Relaxed structures: P-3m1 Ag2F(01-11) on Cmcm CrB(010)

4 cells of Ag2F(01-11) on 9 of CrB(010), with [1-213] along [10-2]; the film is strained by +1.6% and +0.2% in the plane and −0.9% along its normal. The learned potential PET-MAD placed the film on the substrate, for up to three pairs of terminations. DFT then relaxed up to 6 Å on each side of the interface, with the rest of the substrate held and the rest of the film rigid, and the same atoms of each slab alone.

The interface (40 Ag, 54 B, 54 Cr and 20 F atoms), relaxed in r2SCAN+rVV10:
168
Lattice="-5.7972 2.9047 0 -2.8986 -11.6187 0 0 0 34.56" pbc="T T F"
Cr -6.523 -8.716 6.521
Cr -3.624 -8.716 6.521
Cr -6.523 -5.811 6.521
Cr -3.624 -5.811 6.521
Cr -6.523 -2.906 6.521
Cr -3.624 -2.906 6.521
Cr -0.726 -2.906 6.521
Cr -3.624 -0.002 6.521
Cr -0.726 -0.002 6.521
B -5.072 -10.169 6.951
B -7.971 -7.264 6.951
B -5.072 -7.264 6.951
B -2.173 -7.264 6.951
B -5.072 -4.359 6.951
B -2.173 -4.359 6.951
B -5.072 -1.455 6.951
B -2.173 -1.455 6.951
B -5.072 1.45 6.951
B -3.623 -10.167 8.037
B -6.522 -7.262 8.037
B -3.623 -7.262 8.037
B -6.522 -4.357 8.037
B -3.623 -4.357 8.037
B -6.522 -1.453 8.037
B -3.623 -1.453 8.037
B -0.725 -1.453 8.037
B -3.623 1.452 8.037
Cr -7.97 -8.712 8.683
Cr -5.071 -8.712 8.683
Cr -2.173 -8.712 8.683
Cr -5.071 -5.807 8.683
Cr -2.173 -5.807 8.683
Cr -5.071 -2.903 8.683
Cr -2.173 -2.903 8.683
Cr -5.071 0.002 8.683
Cr -2.173 0.002 8.683
Cr -3.622 -10.166 10.286
Cr -6.521 -7.261 10.286
Cr -3.622 -7.261 10.286
Cr -6.521 -4.357 10.286
Cr -3.622 -4.357 10.286
Cr -6.521 -1.452 10.286
Cr -3.622 -1.452 10.286
Cr -0.724 -1.452 10.286
Cr -3.622 1.453 10.286
B -7.971 -8.714 10.909
B -5.073 -8.714 10.909
B -2.174 -8.714 10.909
B -5.073 -5.809 10.909
B -2.174 -5.809 10.909
B -5.073 -2.905 10.909
B -2.174 -2.905 10.909
B -5.073 0 10.909
B -2.174 0 10.909
B -6.522 -8.714 11.926
B -3.623 -8.714 11.926
B -6.522 -5.809 11.926
B -3.623 -5.809 11.926
B -6.522 -2.905 11.926
B -3.623 -2.905 11.926
B -0.725 -2.905 11.926
B -3.623 0 11.926
B -0.725 0 11.926
Cr -5.072 -10.171 12.559
Cr -7.971 -7.265 12.558
Cr -5.071 -7.263 12.553
Cr -2.174 -7.265 12.552
Cr -5.073 -4.355 12.553
Cr -2.176 -4.357 12.553
Cr -2.173 -1.45 12.56
Cr -5.072 -1.449 12.559
Cr -5.073 1.452 12.561
Cr -3.624 -5.809 14.148
Cr -6.512 -8.724 14.173
Cr -3.618 -8.734 14.156
Cr -6.519 -5.817 14.163
Cr -6.528 -2.897 14.165
Cr -3.628 -2.886 14.158
Cr -0.732 -2.897 14.178
Cr -3.617 0 14.175
Cr -0.728 -0.006 14.174
B -7.953 -7.274 14.818
B -5.069 -7.268 14.824
B -2.16 -7.269 14.81
B -5.09 -4.351 14.81
B -2.18 -4.35 14.825
B -5.09 -1.447 14.822
B -5.071 1.45 14.833
B -5.062 -10.17 14.855
B -2.178 -1.456 14.859
B -3.609 -7.324 15.773
B -6.526 -4.356 15.844
B -3.642 -4.297 15.775
B -3.6 -10.18 15.856
B -6.476 -7.263 15.859
B -6.568 -1.455 15.859
B -0.731 -1.456 15.866
B -3.64 -1.444 15.853
B -3.61 1.452 15.86
Cr -7.95 -8.714 16.364
Cr -5.018 -8.702 16.4
Cr -7.94 -5.836 16.352
Cr -4.968 -5.782 16.37
Cr -2.293 -5.836 16.373
Cr -5.101 -2.888 16.354
Cr -2.233 -2.919 16.41
Cr -5.076 -0.012 16.369
Cr -2.171 0.002 16.397
F -3.654 -5.812 17.989
F -4.605 -8.616 18.309
F -2.672 -2.935 18.35
Ag -6.752 -1.806 18.442
F -2.182 0.086 18.359
Ag -0.497 -1.766 18.518
Ag -2.917 -10.373 18.641
Ag -6.154 -6.735 18.577
Ag -6.724 -9.608 18.652
Ag -1.897 -7.428 18.686
Ag -4.256 -0.969 18.733
Ag -4.991 -3.906 18.805
F -4.894 -6.923 20.715
F -5.597 -9.872 20.806
Ag -3.355 -8.77 20.895
Ag -2.576 -5.925 20.894
F -4.091 -4.083 20.929
Ag -1.816 -3.065 20.855
F -3.347 -1.198 20.873
Ag -1.146 -0.13 20.9
Ag -7.209 -7.926 21.006
Ag -5.708 -2.145 21.015
Ag -4.99 0.771 21.002
Ag -6.449 -5.064 21.067
Ag -4.705 -10.083 23.206
Ag -3.981 -7.178 23.206
Ag -3.256 -4.274 23.206
Ag -2.531 -1.369 23.206
F -6.24 -8.139 23.268
Ag -7.772 -6.199 23.323
F -5.515 -5.234 23.268
Ag -7.048 -3.295 23.323
F -4.791 -2.33 23.268
Ag -6.323 -0.39 23.323
F -4.066 0.575 23.268
Ag -5.598 2.515 23.323
Ag -5.392 -8.325 25.53
Ag -4.667 -5.42 25.53
Ag -3.943 -2.515 25.53
Ag -3.218 0.389 25.53
F -6.969 -6.408 25.562
F -6.244 -3.504 25.562
F -5.519 -0.599 25.562
F -4.795 2.306 25.562
Ag -3.396 -10.328 25.657
Ag -2.671 -7.423 25.657
Ag -1.946 -4.518 25.657
Ag -1.222 -1.614 25.657
Ag -6.748 -9.522 27.853
Ag -4.017 -8.632 27.949
Ag -6.023 -6.617 27.853
Ag -3.293 -5.727 27.949
Ag -5.299 -3.712 27.853
Ag -2.568 -2.823 27.949
Ag -4.574 -0.808 27.853
Ag -1.843 0.082 27.949
F -8.275 -7.616 28.074
F -7.551 -4.712 28.074
F -6.826 -1.807 28.074
F -6.102 1.098 28.074

The strained slab of P-3m1 Ag2F(01-11) alone (40 Ag and 20 F atoms), relaxed in r2SCAN+rVV10:
60
Lattice="-5.7972 2.9047 0 -2.8986 -11.6187 0 0 0 23.04" pbc="T T F"
Ag -2.666 -10.563 6.845
F -4.225 -8.66 6.765
Ag -1.941 -7.659 6.843
F -3.498 -5.756 6.765
Ag -1.216 -4.754 6.844
F -2.775 -2.85 6.765
Ag -0.492 -1.851 6.844
F -2.049 0.054 6.765
Ag -6.471 -9.678 6.949
Ag -5.745 -6.772 6.948
Ag -5.021 -3.868 6.948
Ag -4.296 -0.963 6.948
Ag -3.299 -8.869 9.128
Ag -2.574 -5.964 9.128
Ag -1.851 -3.06 9.129
Ag -1.125 -0.155 9.129
F -5.54 -9.871 9.24
F -4.816 -6.966 9.24
F -4.092 -4.062 9.24
F -3.367 -1.157 9.24
Ag -7.111 -7.966 9.251
Ag -6.387 -5.061 9.251
Ag -5.662 -2.156 9.251
Ag -4.938 0.749 9.251
Ag -4.707 -10.095 11.467
F -6.242 -8.151 11.529
Ag -3.983 -7.19 11.467
F -5.518 -5.246 11.529
Ag -3.258 -4.285 11.467
F -4.793 -2.341 11.529
Ag -2.533 -1.381 11.467
F -4.068 0.563 11.529
Ag -7.774 -6.211 11.585
Ag -7.05 -3.306 11.585
Ag -6.325 -0.402 11.585
Ag -5.601 2.503 11.585
Ag -5.394 -8.336 13.791
F -6.971 -6.42 13.823
Ag -4.67 -5.432 13.791
F -6.246 -3.515 13.823
Ag -3.945 -2.527 13.791
F -5.522 -0.611 13.823
Ag -3.22 0.378 13.791
F -4.797 2.294 13.823
Ag -3.398 -10.339 13.918
Ag -2.673 -7.435 13.918
Ag -1.949 -4.53 13.918
Ag -1.224 -1.625 13.918
Ag -6.75 -9.533 16.114
Ag -6.025 -6.629 16.114
Ag -5.301 -3.724 16.114
Ag -4.576 -0.819 16.114
Ag -4.019 -8.644 16.211
Ag -3.295 -5.739 16.211
Ag -2.57 -2.834 16.211
Ag -1.845 0.07 16.211
F -8.278 -7.628 16.335
F -7.553 -4.723 16.335
F -6.828 -1.819 16.335
F -6.104 1.086 16.335

The interface (40 Ag, 54 B, 54 Cr and 20 F atoms), relaxed in r2SCAN+rVV10:
168
Lattice="-5.7972 2.9047 0 -2.8986 -11.6187 0 0 0 35.84" pbc="T T F"
B -6.52 -8.714 7.01
B -3.621 -8.714 7.01
B -6.52 -5.81 7.01
B -3.621 -5.81 7.01
B -6.52 -2.905 7.01
B -3.621 -2.905 7.01
B -6.52 0 7.01
B -3.621 0 7.01
B -0.722 0 7.01
Cr -5.07 -10.167 7.361
Cr -7.969 -7.262 7.361
Cr -5.07 -7.262 7.361
Cr -2.172 -7.262 7.361
Cr -5.07 -4.357 7.361
Cr -2.172 -4.357 7.361
Cr -5.07 -1.453 7.361
Cr -2.172 -1.453 7.361
Cr -5.07 1.452 7.361
Cr -6.522 -8.716 9.087
Cr -3.623 -8.716 9.087
Cr -6.522 -5.811 9.087
Cr -3.623 -5.811 9.087
Cr -6.522 -2.906 9.087
Cr -3.623 -2.906 9.087
Cr -0.725 -2.906 9.087
Cr -3.623 -0.002 9.087
Cr -0.725 -0.002 9.087
B -5.073 -10.168 9.638
B -7.971 -7.263 9.638
B -5.073 -7.263 9.638
B -2.174 -7.263 9.638
B -5.073 -4.358 9.638
B -2.174 -4.358 9.638
B -5.073 -1.454 9.638
B -2.174 -1.454 9.638
B -5.073 1.451 9.638
B -3.624 -10.167 10.696
B -6.522 -7.262 10.696
B -3.624 -7.262 10.696
B -6.522 -4.358 10.696
B -3.624 -4.358 10.696
B -6.522 -1.453 10.696
B -3.624 -1.453 10.696
B -0.725 -1.453 10.696
B -3.624 1.452 10.696
Cr -7.971 -8.714 11.313
Cr -5.073 -8.714 11.313
Cr -2.174 -8.714 11.313
Cr -5.073 -5.809 11.313
Cr -2.174 -5.809 11.313
Cr -5.073 -2.905 11.313
Cr -2.174 -2.905 11.313
Cr -5.073 0 11.313
Cr -2.174 0 11.313
Cr -3.627 -10.169 12.931
Cr -6.515 -7.269 12.938
Cr -3.629 -7.259 12.938
Cr -6.519 -4.357 12.929
Cr -3.624 -4.354 12.935
Cr -6.522 -1.452 12.927
Cr -3.621 -1.453 12.936
Cr -0.727 -1.454 12.927
Cr -3.619 1.446 12.937
B -7.971 -8.721 13.559
B -5.073 -8.718 13.571
B -7.97 -5.812 13.551
B -5.071 -5.811 13.568
B -2.173 -5.805 13.559
B -5.071 -2.902 13.566
B -2.175 -2.904 13.568
B -5.071 -0.002 13.565
B -2.175 -0.005 13.571
B -6.522 -8.728 14.594
B -3.619 -8.711 14.582
B -6.524 -5.818 14.581
B -3.622 -5.8 14.591
B -6.524 -2.905 14.59
B -3.623 -2.9 14.608
B -0.725 -2.905 14.593
B -3.623 -0.008 14.609
B -0.722 -0.003 14.593
Cr -5.047 -10.173 15.19
Cr -7.981 -7.266 15.169
Cr -5.07 -7.265 15.213
Cr -2.164 -7.261 15.168
Cr -5.094 -4.354 15.177
Cr -2.155 -4.357 15.175
Cr -5.099 -1.453 15.173
Cr -2.147 -1.455 15.182
Cr -5.091 1.45 15.171
Cr -6.498 -8.725 16.844
Cr -3.611 -8.72 16.838
Cr -6.529 -5.813 16.83
Cr -3.642 -5.807 16.836
Cr -3.641 -2.907 16.885
Cr -3.605 -0.012 16.886
Cr -6.569 -2.915 16.964
Cr -0.729 -2.905 16.978
Cr -0.682 0.007 16.973
B -2.217 -4.358 17.244
B -5.072 -1.455 17.224
B -5.034 1.446 17.221
B -5.055 -10.166 17.303
B -2.198 -7.285 17.262
B -7.936 -7.25 17.261
B -5.093 -4.358 17.269
B -2.181 -1.453 17.254
B -5.062 -7.259 17.409
F -0.733 -2.892 19.131
F -6.959 -2.908 19.219
F -0.361 -0.003 19.167
Ag -6.499 -7.552 19.298
Ag -3.564 -6.924 19.306
Ag -5.543 -4.908 19.399
Ag -2.913 -3.993 19.414
Ag -4.871 -1.888 19.413
Ag -4.301 1.183 19.375
Ag -4.582 -9.636 19.471
Ag -2.397 -0.997 19.478
F -2.377 -8.852 19.804
Ag -7.808 -8.83 21.629
F -2.015 -4.109 21.64
Ag -5.597 -0.182 21.636
F -2.83 -6.919 21.688
Ag -7.039 -5.963 21.746
Ag -6.309 -3.123 21.665
F -1.347 -1.23 21.68
F -3.671 -9.993 21.817
Ag -5.106 -7.973 21.765
Ag -4.327 -5.079 21.823
Ag -3.633 -2.199 21.832
Ag -2.979 0.73 21.805
Ag -2.704 -10.112 24.001
Ag -1.98 -7.208 24.001
Ag -1.255 -4.303 24.001
Ag -0.53 -1.398 24.001
Ag -6.496 -9.133 24.119
F -4.239 -8.168 24.063
Ag -5.771 -6.228 24.119
F -3.514 -5.263 24.063
Ag -5.047 -3.324 24.119
F -2.79 -2.359 24.063
Ag -4.322 -0.419 24.119
F -2.065 0.546 24.063
Ag -3.391 -8.354 26.325
Ag -2.666 -5.449 26.325
Ag -1.942 -2.545 26.325
Ag -1.217 0.36 26.325
F -5.692 -9.342 26.357
F -4.968 -6.438 26.357
F -4.243 -3.533 26.357
F -3.518 -0.628 26.357
Ag -7.192 -7.452 26.452
Ag -6.467 -4.548 26.452
Ag -5.742 -1.643 26.452
Ag -5.018 1.262 26.452
Ag -4.747 -9.551 28.648
Ag -4.022 -6.646 28.648
Ag -3.297 -3.742 28.648
Ag -2.573 -0.837 28.648
Ag -8.538 -8.661 28.745
Ag -7.813 -5.756 28.745
Ag -7.089 -2.852 28.745
Ag -6.364 0.053 28.745
F -6.274 -7.645 28.869
F -5.55 -4.741 28.869
F -4.825 -1.836 28.869
F -4.1 1.069 28.869
